Relaxed structures: R-3c LaAlO3(11-20) on Ia-3 Y2O3(110)

2 cells of LaAlO3(11-20) on 1 of Y2O3(110), with [1-102] along [1-1-1]; the film is strained by −0.8% and −1.1% in the plane and +0.5% along its normal. The learned potential PET-MAD placed the film on the substrate, for up to three pairs of terminations. DFT then relaxed up to 6 Å on each side of the interface, with the rest of the substrate held and the rest of the film rigid, and the same atoms of each slab alone.

The strained slab of R-3c LaAlO3(11-20) alone (28 Al, 28 La and 84 O atoms), relaxed in r2SCAN+rVV10:
140
Lattice="9.167 0 0 -3.0557 8.6428 0 0 0 32" pbc="T T F"
O 3.734 1.922 6.896
O -0.493 2.484 6.896
O 6.79 6.243 6.896
O 2.563 6.805 6.896
O 0.093 0.042 7.817
La 1.621 2.202 7.823
O 3.149 4.364 7.817
La 4.676 6.524 7.824
La 4.676 0.042 7.863
O 6.204 2.203 7.92
La -1.435 4.363 7.863
O 0.093 6.524 7.92
Al 7.864 1.284 7.998
Al 4.544 3.121 7.998
Al 1.753 5.606 7.998
Al -1.567 7.443 7.998
O 2.41 0.145 9.024
O 0.832 4.26 9.024
O 5.465 4.466 9.024
O 3.888 8.582 9.024
O -0.717 2.061 9.507
O 3.958 2.346 9.508
O 2.338 6.382 9.507
O -2.153 6.667 9.508
O 4.677 0.043 10.514
O -1.434 4.364 10.514
La 0.093 0.043 10.639
Al 3.155 1.119 10.612
La 6.204 2.203 10.615
Al 0.087 3.287 10.612
La 3.148 4.364 10.639
Al 6.211 5.44 10.612
La 0.093 6.525 10.615
Al 3.142 7.608 10.612
O 1.621 2.203 10.688
O 4.676 6.524 10.688
O 6.978 0.17 11.838
O 5.431 4.236 11.837
O 0.866 4.491 11.838
O -0.681 8.558 11.837
O 3.901 2.062 12.095
O -0.66 2.345 12.095
O -2.21 6.383 12.095
O 2.395 6.666 12.095
O 0.092 0.042 13.184
O 3.148 4.363 13.184
La 4.679 0.043 13.319
Al 7.732 1.123 13.311
La 1.623 2.203 13.304
Al 4.677 3.284 13.311
La -1.433 4.364 13.319
Al 1.621 5.444 13.311
La 4.679 6.525 13.304
Al -1.435 7.605 13.311
O 6.203 2.202 13.437
O 0.092 6.523 13.437
O 2.355 0.143 14.59
O 0.887 4.266 14.592
O 5.411 4.464 14.59
O 3.942 8.588 14.592
O -0.641 2.105 14.72
O 3.882 2.305 14.722
O 2.415 6.426 14.72
O -2.229 6.626 14.722
O 4.676 0.042 15.873
O -1.436 4.363 15.873
La 0.095 0.043 16.008
Al 3.148 1.123 16.001
La 6.207 2.203 15.993
Al 0.093 3.284 16
La 3.151 4.364 16.008
Al 6.204 5.444 16.001
La 0.095 6.525 15.993
Al 3.149 7.605 16
O 1.62 2.202 16.127
O 4.675 6.523 16.127
O 6.939 0.143 17.279
O 5.47 4.266 17.281
O 0.828 4.464 17.279
O -0.641 8.588 17.281
O 3.943 2.105 17.409
O -0.702 2.305 17.411
O -2.168 6.426 17.409
O 2.354 6.626 17.411
O 0.092 0.042 18.562
O 3.148 4.363 18.562
La 4.679 0.043 18.698
Al 7.732 1.123 18.69
La 1.623 2.203 18.683
Al 4.677 3.284 18.69
La -1.433 4.364 18.698
Al 1.621 5.444 18.69
La 4.679 6.525 18.683
Al -1.435 7.605 18.69
O 6.203 2.202 18.816
O 0.092 6.523 18.816
O 2.392 0.18 19.904
O 0.845 4.227 19.904
O 5.448 4.501 19.904
O 3.901 8.548 19.904
O -0.678 2.08 20.145
O 3.917 2.326 20.146
O 2.377 6.402 20.145
O -2.194 6.648 20.146
O 4.675 0.041 21.296
La 6.206 2.203 21.349
O -1.437 4.362 21.296
La 0.095 6.524 21.349
La 0.095 0.042 21.372
Al 3.144 1.127 21.38
Al 0.095 3.277 21.38
La 3.15 4.363 21.372
Al 6.2 5.449 21.38
Al 3.15 7.598 21.38
O 1.62 2.203 21.468
O 4.676 6.524 21.468
O 7.007 0.18 22.486
O 5.395 4.224 22.486
O 0.895 4.502 22.486
O -0.716 8.546 22.486
O 3.891 2.103 22.954
O -0.654 2.301 22.952
O -2.22 6.424 22.954
O 2.402 6.622 22.952
Al 7.598 0.959 23.993
Al 4.806 3.444 23.994
Al 1.486 5.281 23.993
Al -1.305 7.766 23.994
O 0.091 0.042 24.078
La 1.621 2.202 24.112
O 3.147 4.364 24.078
La 4.677 6.523 24.112
La 4.677 0.041 24.155
O 6.204 2.202 24.188
La -1.435 4.362 24.155
O 0.093 6.524 24.188
O 2.569 0.331 25.097
O 0.669 4.07 25.096
O 5.625 4.652 25.097
O 3.725 8.391 25.096

The interface (28 Al, 28 La, 144 O and 40 Y atoms), relaxed in r2SCAN+rVV10:
240
Lattice="9.167 0 0 -3.0557 8.6428 0 0 0 50.4" pbc="T T F"
O 5.155 0.825 6.565
Y 1.737 5.123 6.612
O 5.423 8.007 6.578
O 3.927 5.138 6.652
Y 4.38 2.929 6.813
O -0.431 5.522 6.774
Y -1.753 7.263 6.826
O 2.05 3.072 6.898
Y 7.308 1.183 6.986
O 6.492 3.27 6.96
Y 4.395 6.605 8.19
O -0.757 8.548 8.19
O 2.039 6.404 8.321
Y -1.496 4.283 8.441
O -0.489 2.272 8.475
Y 1.501 8.625 8.508
O 6.604 6.33 8.597
O 6.793 0.095 8.844
Y 1.686 2.013 8.793
O 4.019 2.173 8.836
O 4.067 5.609 10.234
Y -1.328 7.403 10.207
O 6.594 3.25 10.255
O -0.473 5.261 10.338
Y 7.82 1.367 10.418
Y 1.728 5.679 10.437
O 2.052 3.471 10.504
O 0.85 0.788 10.593
O 0.835 7.836 10.579
Y 4.398 3.394 10.658
Y 7.441 4.462 12.043
O -2.329 6.713 12.049
O 3.917 8.638 11.967
O 3.783 1.839 12.205
Y 1.528 2.161 12.287
Y 4.583 6.482 12.287
O -0.727 2.482 12.368
O 2.329 6.251 12.524
Y 1.726 8.502 12.53
O 5.25 4.326 12.606
Y 7.838 0.94 13.915
O 2.194 3.515 13.994
O -0.862 5.123 14.002
O 0.994 0.853 14.075
Y 4.385 2.96 14.158
Y -1.726 7.282 14.158
O 0.473 7.704 14.24
O 5.638 1.08 14.322
O 5.117 7.377 14.313
Y 1.329 5.542 14.401
O 5.385 4.231 15.71
O 8.173 2.119 15.791
Y 1.329 2.301 15.786
O 2.583 6.624 15.948
Y 4.583 0 16.029
Y -1.528 4.321 16.029
O 3.529 2.018 16.11
O 0.727 4.412 16.348
Y 4.782 6.342 16.272
O -2.061 6.524 16.267
O 0.994 1.265 17.745
Y 4.782 3.101 17.657
O 0.473 7.563 17.736
O 5.638 0.939 17.818
Y 7.838 1.361 17.9
Y 1.726 5.683 17.9
O 5.117 7.789 17.983
O 6.973 3.52 18.056
O 3.917 5.128 18.064
Y -1.726 7.703 18.143
O 0.852 4.324 19.438
Y 4.383 0.152 19.535
O 3.798 2.397 19.541
Y 1.534 2.167 19.739
O 6.846 6.162 19.699
Y 4.599 6.482 19.775
O 2.346 6.823 19.845
O 8.437 1.921 20.005
Y -1.317 4.174 19.98
O 2.183 0.005 20.089
Y 1.769 5.298 21.402
O 5.254 0.842 21.506
O 5.258 7.827 21.542
O 4.08 5.184 21.554
Y 4.388 2.981 21.679
O 2.116 3.094 21.73
O 6.577 3.398 21.72
Y -1.72 7.276 21.699
O -0.458 5.402 21.8
Y 7.459 1.216 21.941
O -0.683 8.597 23.07
O -0.394 2.395 23.215
O 2.111 6.504 23.189
Y -1.469 4.292 23.349
Y 4.355 6.677 23.284
Y 1.52 8.592 23.44
Y 1.699 1.929 23.498
O 6.593 6.24 23.695
O 6.858 0.145 23.927
O 3.973 2.296 23.881
O 4.497 6.581 25.522
O 4.638 0.081 25.649
O 1.563 2.476 25.621
O -1.317 4.447 25.589
La 6.806 6.51 26.079
La 3.846 2.229 26.287
La 6.852 0.033 26.374
O -0.91 8.617 26.403
O 5.326 4.283 26.455
O 8.299 2.06 26.695
Al 0.828 1.22 26.796
Al 6.93 3.375 26.796
La 0.741 4.355 26.816
Al 3.872 5.509 26.806
O 2.143 6.371 26.79
Al 0.726 7.696 26.834
O 5.93 2.128 27.763
O 3.1 4.2 27.846
O -0.274 6.479 27.773
O 6.12 8.557 27.857
O 4.583 6.391 28.144
O 1.491 2.111 28.174
O 7.529 4.24 28.225
O 1.303 8.601 28.246
O 6.855 0.057 29.222
O 0.785 4.424 29.24
Al 5.314 1.122 29.32
Al 5.324 7.591 29.306
La 2.212 0.016 29.394
La 8.367 2.152 29.401
Al 2.291 3.261 29.371
La 5.315 4.351 29.389
Al -0.81 5.462 29.356
La 2.308 6.567 29.424
O 3.819 2.222 29.534
O 6.851 6.525 29.556
O 6.215 2.236 30.594
O 0.099 6.566 30.599
O 9.078 0.096 30.692
O 1.427 2.272 30.73
O 2.98 4.42 30.695
O 4.479 6.59 30.72
O 4.706 0.071 30.825
O -1.406 4.388 30.817
O 2.273 0.046 31.931
O 5.329 4.367 31.931
La 6.857 0.043 32.066
Al 0.745 1.126 32.059
La 3.801 2.204 32.051
Al 6.856 3.286 32.058
La 0.746 4.364 32.066
Al 3.8 5.447 32.059
La 6.857 6.525 32.051
Al 0.745 7.607 32.058
O 8.385 2.207 32.184
O 2.273 6.529 32.184
O 1.611 2.21 33.339
O 5.988 2.2 33.337
O -0.123 6.521 33.337
O 4.667 6.532 33.339
O 0.084 0.049 33.467
O 4.459 0.04 33.469
O 3.14 4.371 33.467
O 7.514 4.361 33.469
O 6.857 0.046 34.62
O 0.745 4.367 34.62
Al 5.328 1.126 34.748
La 8.385 2.204 34.741
Al 2.273 3.286 34.748
Al -0.783 5.447 34.748
La 2.274 6.525 34.741
Al 5.328 7.607 34.748
La 2.273 0.043 34.756
La 5.329 4.364 34.756
O 3.801 2.207 34.874
O 6.857 6.529 34.874
O 1.405 2.2 36.027
O 6.195 2.21 36.028
O 0.083 6.532 36.028
O 4.46 6.521 36.027
O 4.668 0.049 36.157
O 9.042 0.04 36.159
O -1.444 4.371 36.157
O 2.931 4.361 36.159
O 2.273 0.046 37.31
O 5.329 4.367 37.31
La 6.857 0.043 37.445
Al 0.745 1.126 37.437
La 3.801 2.204 37.43
Al 6.856 3.286 37.437
La 0.746 4.364 37.445
Al 3.8 5.447 37.437
La 6.857 6.525 37.43
Al 0.745 7.607 37.437
O 8.385 2.207 37.563
O 2.273 6.529 37.563
O 1.618 2.244 38.676
O 4.674 6.565 38.676
O 4.502 0.091 38.767
O 6.022 2.249 38.773
O 7.557 4.413 38.767
O -0.089 6.571 38.773
O 0.097 0.062 38.861
O 3.153 4.384 38.861
O 6.882 0.08 40.021
O 0.771 4.401 40.021
La 2.275 0.025 40.117
Al 5.324 1.128 40.127
La 8.357 2.187 40.09
Al 2.282 3.292 40.128
La 5.33 4.346 40.117
Al -0.787 5.449 40.127
La 2.246 6.508 40.09
Al 5.337 7.614 40.128
O 3.794 2.2 40.229
O 6.85 6.521 40.229
O 1.378 2.153 41.281
O 7.647 4.262 41.335
O 4.434 6.475 41.281
O 1.536 8.584 41.335
O 9.073 0.016 41.624
O 6.113 2.17 41.56
O 2.962 4.338 41.624
O 0.002 6.492 41.56
Al 0.809 1.259 42.745
Al 3.865 5.58 42.745
Al 6.966 3.408 42.763
Al 0.854 7.729 42.763
La 6.822 0.005 42.888
La 3.772 2.16 42.857
La 0.711 4.326 42.888
O 5.257 4.257 42.881
La 6.827 6.481 42.857
O -0.854 8.579 42.881
O 8.279 2.07 43.026
O 2.167 6.391 43.026
O 1.698 2.457 43.822
O 4.754 6.778 43.822
O 4.739 0.323 43.857
O -1.372 4.644 43.857

The strained slab of R-3c LaAlO3(11-20) alone (28 Al, 28 La and 84 O atoms), relaxed in r2SCAN+rVV10:
140
Lattice="9.167 0 0 -3.0557 8.6428 0 0 0 32" pbc="T T F"
O 4.774 0.307 6.922
O 1.695 2.496 6.882
O -1.337 4.629 6.922
O 4.751 6.818 6.883
O 5.248 4.257 7.721
O -0.863 8.578 7.722
La 3.794 2.198 7.822
La 6.85 6.52 7.823
La 6.857 0.034 7.862
O 8.334 2.12 7.878
La 0.746 4.355 7.862
O 2.223 6.441 7.878
Al 0.881 1.272 7.978
Al 6.944 3.446 7.995
Al 3.937 5.593 7.978
Al 0.833 7.767 7.995
O 6.034 2.2 9.104
O -0.077 6.521 9.104
O 0.027 0.024 9.164
O 3.083 4.345 9.164
O 1.561 2.117 9.406
O 4.617 6.438 9.406
O 4.447 0.011 9.464
O 7.502 4.333 9.464
O 6.874 0.064 10.492
O 0.762 4.386 10.492
La 2.266 0.048 10.644
Al 5.359 1.152 10.61
La -0.761 2.211 10.618
Al 2.288 3.308 10.612
La 5.321 4.369 10.644
Al -0.753 5.474 10.611
La 2.295 6.532 10.618
Al 5.344 7.63 10.612
O 3.849 2.264 10.725
O -2.262 6.586 10.725
O 6.239 2.249 11.871
O 0.127 6.57 11.871
O 9.096 0.117 11.961
O 1.466 2.279 11.976
O 2.985 4.438 11.961
O 4.522 6.6 11.976
O 4.704 0.106 12.069
O -1.408 4.428 12.069
O 2.294 0.069 13.184
O 5.35 4.39 13.184
La 6.878 0.066 13.319
Al 0.766 1.148 13.311
La 3.823 2.226 13.304
Al 6.877 3.309 13.311
La 0.767 4.387 13.319
Al 3.822 5.47 13.311
La -2.289 6.548 13.304
Al 0.766 7.63 13.311
O -0.761 2.23 13.437
O 2.295 6.551 13.437
O 1.632 2.233 14.592
O 6.009 2.223 14.59
O -0.102 6.544 14.59
O 4.688 6.554 14.592
O 0.105 0.072 14.72
O 4.48 0.063 14.722
O 3.161 4.394 14.72
O 7.536 4.384 14.722
O 6.878 0.069 15.873
O 0.766 4.39 15.873
La 2.295 0.066 16.008
Al 5.349 1.148 16.001
La -0.761 2.226 15.993
Al 2.294 3.309 16
La 5.35 4.387 16.008
Al -0.762 5.47 16.001
La 2.295 6.548 15.993
Al 5.349 7.63 16
O 3.822 2.23 16.127
O -2.289 6.551 16.127
O 1.426 2.223 17.279
O 6.216 2.233 17.281
O 4.481 6.544 17.279
O 0.104 6.554 17.281
O 4.689 0.072 17.409
O 9.063 0.063 17.411
O -1.423 4.394 17.409
O 2.952 4.384 17.411
O 2.294 0.069 18.562
O 5.35 4.39 18.562
La 6.878 0.066 18.698
Al 0.766 1.148 18.69
La 3.823 2.226 18.683
Al 6.877 3.309 18.69
La 0.767 4.387 18.698
Al 3.822 5.47 18.69
La -2.289 6.548 18.683
Al 0.766 7.63 18.69
O -0.761 2.23 18.816
O 2.295 6.551 18.816
O 1.639 2.266 19.929
O 4.695 6.588 19.929
O 4.523 0.114 20.02
O 6.043 2.272 20.026
O 7.578 4.436 20.02
O -0.068 6.593 20.026
O 0.118 0.085 20.113
O 3.174 4.407 20.113
O 6.903 0.103 21.274
La 8.378 2.209 21.343
O 0.792 4.424 21.274
La 2.267 6.531 21.343
La 2.296 0.048 21.37
Al 5.345 1.151 21.38
Al 2.303 3.315 21.381
La 5.352 4.369 21.37
Al -0.766 5.472 21.38
Al 5.358 7.636 21.381
O 3.816 2.222 21.482
O -2.296 6.544 21.482
O 1.399 2.176 22.533
O 4.455 6.497 22.533
O -1.499 4.285 22.587
O 1.557 8.607 22.587
O 6.134 2.193 22.813
O 0.023 6.514 22.813
O 9.094 0.039 22.877
O 2.983 4.361 22.877
Al 0.83 1.282 23.998
Al 6.987 3.431 24.016
Al 3.886 5.603 23.998
Al 0.875 7.752 24.016
La 6.844 0.028 24.14
La 3.793 2.183 24.11
La 0.732 4.349 24.14
O 5.278 4.28 24.133
La 6.848 6.504 24.11
O -0.833 8.601 24.133
O 8.3 2.092 24.278
O 2.189 6.414 24.278
O 4.76 0.346 25.109
O 1.72 2.479 25.075
O -1.351 4.667 25.109
O 4.775 6.801 25.075

The interface (28 Al, 28 La, 144 O and 40 Y atoms), relaxed in r2SCAN+rVV10:
240
Lattice="9.167 0 0 -3.0557 8.6428 0 0 0 50.4" pbc="T T F"
O 0.858 4.26 6.628
O 3.828 2.338 6.692
Y 4.315 0.217 6.817
O 6.652 5.924 6.847
O 2.449 6.985 6.889
Y 1.542 2.227 6.997
Y 4.61 6.529 7.024
O 2.268 0.02 7.236
O -0.659 1.963 7.199
Y -1.24 4.171 7.171
Y 1.724 5.346 8.338
O 5.252 0.819 8.637
O 4.039 5.229 8.615
Y -1.715 7.266 8.648
O 5.252 7.834 8.573
Y 4.409 2.998 8.727
O 2.087 3.108 8.914
O 6.603 3.384 8.87
O -0.465 5.402 8.871
Y 7.477 1.26 8.975
O -0.732 8.544 10.284
O 2.057 6.441 10.359
Y 4.379 6.633 10.405
Y 4.58 0.002 10.637
O -0.462 2.312 10.551
Y -1.515 4.332 10.623
O 6.586 6.342 10.686
O 6.852 0.077 10.947
Y 1.736 2.026 10.854
O 4.054 2.213 10.855
Y -1.329 7.422 12.244
O 6.584 3.242 12.324
O 4.05 5.587 12.332
O -0.473 5.26 12.405
Y 7.838 1.361 12.488
Y 1.726 5.683 12.488
O 2.061 3.468 12.57
O 0.861 7.841 12.643
O 0.862 0.806 12.651
Y 4.385 3.381 12.731
O 3.917 8.638 14.04
Y 7.441 4.462 14.116
O -2.329 6.713 14.121
O 3.783 1.839 14.277
Y 1.528 2.161 14.359
O -0.727 2.482 14.44
Y 4.583 6.482 14.359
O 2.329 6.251 14.597
Y 1.726 8.502 14.602
O 5.25 4.326 14.678
Y 7.838 0.94 15.987
O 0.994 0.853 16.148
O 2.194 3.515 16.066
O -0.862 5.123 16.075
Y 4.385 2.96 16.23
Y -1.726 7.282 16.23
O 0.473 7.704 16.313
O 5.638 1.08 16.394
O 5.117 7.377 16.386
Y 1.329 5.542 16.473
O 5.385 4.231 17.782
O 8.173 2.119 17.863
Y 1.329 2.301 17.858
O 2.583 6.624 18.02
Y 4.583 0 18.101
Y -1.528 4.321 18.101
O 3.529 2.018 18.183
Y 4.782 6.342 18.345
O -2.061 6.524 18.339
O 0.727 4.412 18.421
Y 4.784 3.104 19.728
O 1.001 1.247 19.814
O 0.46 7.555 19.811
O 5.637 0.931 19.89
Y 7.827 1.355 19.933
Y 1.732 5.672 19.973
O 6.973 3.53 20.128
O 3.923 5.127 20.144
O 5.118 7.785 20.064
Y -1.733 7.713 20.189
O 0.889 4.303 21.52
Y 4.394 0.117 21.618
O 3.744 2.362 21.565
O 6.823 6.163 21.762
Y 1.524 2.171 21.868
Y 4.541 6.475 21.906
O 2.327 6.78 21.906
O 8.432 1.938 22.01
Y -1.314 4.185 22.125
O 2.195 0 22.249
O 5.33 0.798 23.48
Y 1.774 5.259 23.473
Y 4.365 2.899 23.631
O 4.084 5.126 23.623
Y -1.765 7.168 23.581
Y 7.404 1.262 23.74
O 5.205 7.805 23.661
O 6.567 3.415 23.779
O -0.411 5.403 23.844
O 1.979 3.03 23.898
O 2.204 6.554 25.344
O -0.626 2.147 25.417
O 3.92 2.011 25.609
O 6.875 6.397 25.564
La 4.561 6.398 25.793
La -1.439 4.298 26.079
La 1.656 2.226 26.27
O 0.23 0.067 26.507
O 3.175 4.362 26.497
La 1.651 8.639 26.55
O 6.254 2.118 26.682
Al 1.663 5.523 26.738
O 0.049 6.534 26.727
Al 7.899 1.134 26.791
Al 4.643 3.174 26.801
Al -1.536 7.481 26.832
O 0.778 4.137 27.549
O 5.576 4.553 27.538
O 3.923 8.381 27.549
O 2.503 0.225 27.689
O 2.324 6.346 28.139
O -0.681 1.981 28.191
O 4.009 2.402 28.23
O -2.122 6.73 28.274
O 4.746 0.049 29.122
O -1.409 4.343 29.184
Al 6.242 5.439 29.226
Al 3.173 7.54 29.243
Al 3.197 1.139 29.273
La 6.256 2.202 29.345
Al 0.087 3.245 29.25
La 3.172 4.374 29.345
La 0.091 6.492 29.343
La 0.127 0.018 29.375
O 1.652 2.208 29.405
O 4.681 6.468 29.449
O 6.982 0.109 30.546
O 5.482 4.235 30.536
O 0.868 4.435 30.547
O -0.61 8.576 30.563
O 3.976 2.059 30.733
O -0.676 2.29 30.719
O -2.147 6.385 30.742
O 2.359 6.617 30.699
O 0.122 0.023 31.862
O 3.178 4.344 31.862
La 4.705 0.026 31.997
Al 7.762 1.104 31.989
La 1.65 2.187 31.982
Al 4.706 3.265 31.99
La -1.406 4.347 31.997
Al 1.65 5.426 31.989
La 4.705 6.508 31.982
Al -1.405 7.586 31.99
O 6.233 2.183 32.116
O 0.122 6.504 32.116
O -0.537 2.19 33.268
O 3.84 2.18 33.27
O -2.271 6.501 33.27
O 2.519 6.511 33.268
O 2.311 0.019 33.398
O 7.104 0.029 33.4
O 5.367 4.341 33.398
O 0.992 4.35 33.4
O 4.706 0.023 34.552
O -1.406 4.344 34.552
La 0.122 0.026 34.687
Al 3.178 1.104 34.679
La 6.233 2.187 34.672
Al 0.123 3.265 34.679
La 3.178 4.347 34.687
Al 6.234 5.426 34.679
La 0.122 6.508 34.672
Al 3.178 7.586 34.679
O 1.65 2.183 34.805
O 4.705 6.504 34.805
O -0.743 2.18 35.959
O 4.046 2.19 35.958
O -2.065 6.511 35.958
O 2.312 6.501 35.959
O 2.52 0.029 36.09
O 6.895 0.019 36.088
O 0.783 4.341 36.088
O 5.576 4.35 36.09
O 0.122 0.023 37.241
O 3.178 4.344 37.241
La 4.705 0.026 37.376
Al 7.762 1.104 37.368
La 1.65 2.187 37.361
Al 4.706 3.265 37.368
La -1.406 4.347 37.376
Al 1.65 5.426 37.368
La 4.705 6.508 37.361
Al -1.405 7.586 37.368
O 6.233 2.183 37.494
O 0.122 6.504 37.494
O 2.378 0.115 38.649
O 0.928 4.25 38.649
O 5.433 4.436 38.649
O 3.984 8.572 38.649
O -0.61 2.112 38.758
O 3.911 2.256 38.759
O 2.446 6.434 38.758
O -2.2 6.578 38.759
La 0.121 0.026 40.048
O 4.707 0.025 39.963
La 6.232 2.186 40.031
O -1.405 4.346 39.963
La 3.177 4.347 40.048
La 0.121 6.507 40.031
Al 3.167 1.097 40.058
Al 0.134 3.27 40.058
Al 6.223 5.418 40.058
Al 3.189 7.591 40.058
O 1.649 2.182 40.157
O 4.705 6.503 40.157
O 7.022 0.155 41.194
O 5.449 4.21 41.196
O 0.911 4.476 41.194
O -0.662 8.532 41.196
O 3.937 2.098 41.606
O -0.636 2.271 41.607
O -2.174 6.419 41.606
O 2.419 6.592 41.607
Al 7.625 0.937 42.686
Al 4.843 3.43 42.687
Al 1.513 5.258 42.686
Al -1.268 7.751 42.687
O 0.122 0.025 42.766
La 4.705 0.025 42.831
La 1.65 2.185 42.788
La -1.407 4.347 42.831
O 3.178 4.346 42.766
La 4.705 6.507 42.788
O 6.234 2.183 42.892
O 0.122 6.504 42.892
O 2.602 0.326 43.787
O 0.695 4.039 43.785
O 5.657 4.647 43.787
O 3.751 8.361 43.785

The strained slab of R-3c LaAlO3(11-20) alone (28 Al, 28 La and 84 O atoms), relaxed in r2SCAN+rVV10:
140
Lattice="9.167 0 0 -3.0557 8.6428 0 0 0 32" pbc="T T F"
O 3.747 1.898 6.884
O -0.47 2.486 6.884
O 6.803 6.22 6.884
O 2.586 6.807 6.884
O 0.11 0.031 7.789
La 1.638 2.192 7.822
O 3.166 4.352 7.789
La 4.694 6.513 7.822
La 4.694 0.031 7.867
O 6.222 2.192 7.911
La -1.418 4.353 7.867
O 0.111 6.514 7.911
Al 7.887 1.278 7.983
Al 4.556 3.106 7.983
Al 1.776 5.599 7.983
Al -1.555 7.427 7.983
O 2.41 0.123 9.049
O 0.866 4.262 9.049
O 5.465 4.444 9.049
O 3.922 8.583 9.049
O -0.68 2.055 9.475
O 3.957 2.329 9.475
O 2.376 6.376 9.475
O -2.155 6.65 9.475
O 4.694 0.031 10.499
O -1.418 4.353 10.499
La 0.11 0.032 10.634
Al 3.181 1.121 10.612
La 6.221 2.193 10.617
Al 0.095 3.264 10.612
La 3.166 4.353 10.634
Al 6.237 5.442 10.612
La 0.11 6.514 10.617
Al 3.151 7.585 10.612
O 1.638 2.192 10.702
O 4.694 6.514 10.702
O 6.954 0.107 11.905
O 5.489 4.277 11.905
O 0.843 4.429 11.905
O -0.622 8.598 11.905
O 3.971 2.098 12.024
O -0.695 2.287 12.024
O -2.14 6.419 12.024
O 2.361 6.608 12.024
O 0.11 0.03 13.183
O 3.166 4.352 13.183
La 4.693 0.034 13.318
Al 7.75 1.112 13.31
La 1.638 2.194 13.303
Al 4.694 3.272 13.311
La -1.418 4.355 13.318
Al 1.638 5.433 13.31
La 4.693 6.516 13.303
Al -1.417 7.594 13.311
O 6.221 2.191 13.436
O 0.11 6.512 13.436
O -0.549 2.198 14.589
O 3.828 2.188 14.591
O -2.284 6.509 14.591
O 2.506 6.519 14.589
O 2.299 0.027 14.719
O 7.092 0.036 14.721
O 5.355 4.349 14.719
O 0.98 4.358 14.721
O 4.694 0.03 15.872
O -1.418 4.352 15.872
La 0.11 0.034 16.008
Al 3.166 1.112 16
La 6.221 2.194 15.993
Al 0.111 3.272 16
La 3.166 4.355 16.008
Al 6.222 5.433 16
La 0.11 6.516 15.993
Al 3.166 7.594 16
O 1.638 2.191 16.126
O 4.693 6.512 16.126
O -0.756 2.188 17.28
O 4.034 2.198 17.279
O -2.077 6.519 17.279
O 2.3 6.509 17.28
O 2.508 0.036 17.41
O 6.883 0.027 17.409
O 0.771 4.349 17.409
O 5.564 4.358 17.41
O 0.11 0.03 18.562
O 3.166 4.352 18.562
La 4.693 0.034 18.697
Al 7.75 1.112 18.689
La 1.638 2.194 18.682
Al 4.694 3.272 18.689
La -1.418 4.355 18.697
Al 1.638 5.433 18.689
La 4.693 6.516 18.682
Al -1.417 7.594 18.689
O 6.221 2.191 18.815
O 0.11 6.512 18.815
O 2.365 0.122 19.97
O 0.916 4.258 19.97
O 5.421 4.444 19.97
O 3.972 8.58 19.97
O -0.622 2.12 20.079
O 3.899 2.264 20.08
O 2.433 6.441 20.079
O -2.212 6.585 20.08
O 4.695 0.032 21.284
O -1.417 4.354 21.284
La 0.109 0.033 21.369
Al 3.155 1.105 21.379
La 6.22 2.194 21.352
Al 0.122 3.278 21.379
La 3.165 4.355 21.369
Al 6.211 5.426 21.379
La 0.109 6.515 21.352
Al 3.177 7.599 21.379
O 1.637 2.19 21.478
O 4.692 6.511 21.478
O 7.01 0.163 22.515
O 5.437 4.218 22.517
O 0.899 4.484 22.515
O -0.674 8.54 22.517
O 3.925 2.105 22.927
O -0.648 2.278 22.928
O -2.187 6.427 22.927
O 2.407 6.6 22.928
Al 7.612 0.944 24.007
Al 4.831 3.437 24.008
Al 1.501 5.266 24.007
Al -1.28 7.759 24.008
O 0.11 0.032 24.087
La 1.637 2.193 24.108
O 3.166 4.354 24.087
La 4.693 6.514 24.108
La 4.693 0.033 24.152
O 6.222 2.191 24.213
La -1.419 4.355 24.152
O 0.11 6.512 24.213
O 2.59 0.333 25.108
O 0.683 4.047 25.106
O 5.645 4.655 25.108
O 3.738 8.368 25.106
